Relaxed structures from a DFT study of the gas-phase ligand exchange Cu(iPr-amd) + AlCl3 → CuCl + Al(iPr-amd)Cl2; iPr-amd: N,N'-diisopropylacetamidinate

They can include metastable forms and fragments. Learned potentials proposed many of the starting structures.

A free molecule (8 C, 1 Cu, 17 H and 2 N atoms, singlet), relaxed in ωB97X-D3(BJ):
28
pbc="F F F"
Cu 2.071 0.73 0.415
C -1.552 -0.56 -0.367
H -1.518 -1.37 -1.11
H -1.996 -0.973 0.551
H -2.212 0.23 -0.744
C -0.158 -0.048 -0.077
N 0.833 -0.865 0.268
C 0.727 -2.31 0.277
H -0.309 -2.62 0.512
C 1.106 -2.9 -1.087
H 0.448 -2.516 -1.882
H 1.041 -4.001 -1.085
H 2.14 -2.613 -1.342
C 1.631 -2.861 1.38
H 1.337 -2.453 2.36
H 1.586 -3.961 1.428
H 2.676 -2.565 1.189
N 0.181 1.236 -0.129
C -0.744 2.33 -0.347
H -1.48 2.064 -1.131
C -1.511 2.681 0.934
H -2.196 3.531 0.776
H -0.8 2.948 1.732
H -2.105 1.823 1.288
C 0.045 3.534 -0.859
H -0.615 4.394 -1.057
H 0.794 3.837 -0.108
H 0.579 3.278 -1.786

A free molecule (1 Al, 8 C, 2 Cl, 17 H and 2 N atoms, singlet), relaxed in ωB97X-D3(BJ):
30
pbc="F F F"
Al 1.428 0.652 -0.852
C -1.586 -0.742 1.01
H -1.483 -1.812 1.222
H -1.74 -0.201 1.954
H -2.482 -0.591 0.387
C -0.386 -0.203 0.29
N 0.607 -0.933 -0.214
C 0.666 -2.382 -0.307
H 0.31 -2.822 0.642
C 2.128 -2.78 -0.497
H 2.235 -3.874 -0.547
H 2.518 -2.355 -1.437
H 2.747 -2.402 0.331
C -0.212 -2.892 -1.453
H 0.121 -2.45 -2.406
H -0.155 -3.989 -1.535
H -1.267 -2.614 -1.302
N -0.177 1.091 0.05
C -0.965 2.199 0.564
H -2.02 1.881 0.649
C -0.89 3.345 -0.442
H -1.256 3.027 -1.429
H -1.486 4.206 -0.103
H 0.155 3.679 -0.559
C -0.46 2.626 1.945
H -0.521 1.797 2.668
H -1.051 3.469 2.337
H 0.595 2.936 1.879
Cl 1.422 0.877 -2.95
Cl 3.208 1.256 0.106

The products' complex (1 Al, 8 C, 3 Cl, 1 Cu, 17 H and 2 N atoms, singlet), relaxed in ωB97X-D3(BJ):
32
pbc="F F F"
Cu 2.398 -0.345 0.939
C -1.456 -0.695 1.198
H -2.092 0.063 1.671
H -0.8 -1.147 1.962
H -2.083 -1.486 0.766
C -0.567 -0.099 0.161
N 0.102 -0.805 -0.758
C 0.037 -2.251 -0.936
H -0.143 -2.713 0.049
C -1.092 -2.625 -1.898
H -1.154 -3.718 -2.022
H -0.915 -2.172 -2.887
H -2.067 -2.266 -1.532
C 1.396 -2.73 -1.439
H 1.654 -2.23 -2.388
H 1.386 -3.815 -1.617
H 2.182 -2.513 -0.699
N -0.265 1.198 0.042
C -0.648 2.264 0.958
H -1.703 2.117 1.251
C -0.537 3.589 0.21
H -0.834 4.429 0.856
H -1.174 3.592 -0.687
H 0.505 3.761 -0.109
C 0.227 2.239 2.214
H 1.28 2.419 1.943
H 0.177 1.265 2.723
H -0.085 3.022 2.923
Al 0.9 0.776 -1.362
Cl 0.641 1.51 -3.302
Cl 1.732 -1.566 2.537
Cl 2.997 0.93 -0.767

An intermediate (1 Al, 8 C, 3 Cl, 1 Cu, 17 H and 2 N atoms, singlet), relaxed in ωB97X-D3(BJ):
32
pbc="F F F"
Cu 1.717 1.473 0.963
C -1.842 -0.516 -0.058
H -2.27 -0.8 0.915
H -2.453 0.301 -0.464
H -1.927 -1.365 -0.742
C -0.409 -0.044 0.093
N 0.604 -0.765 -0.467
C 0.438 -2.24 -0.544
H -0.405 -2.51 0.11
C 0.124 -2.733 -1.957
H -0.058 -3.819 -1.951
H 0.96 -2.529 -2.64
H -0.771 -2.236 -2.363
C 1.672 -2.923 0.051
H 1.858 -2.562 1.073
H 1.523 -4.014 0.086
H 2.571 -2.731 -0.553
N -0.143 1.056 0.743
C -1.182 1.987 1.189
H -2.106 1.439 1.434
C -0.694 2.666 2.467
H 0.228 3.242 2.264
H -0.474 1.924 3.249
H -1.446 3.371 2.854
C -1.476 3.009 0.09
H -1.82 2.518 -0.834
H -0.561 3.567 -0.161
H -2.249 3.724 0.414
Al 2.133 0.065 -1.178
Cl 1.622 2.004 -1.925
Cl 3.638 0.505 0.457
Cl 3.198 -1.061 -2.616
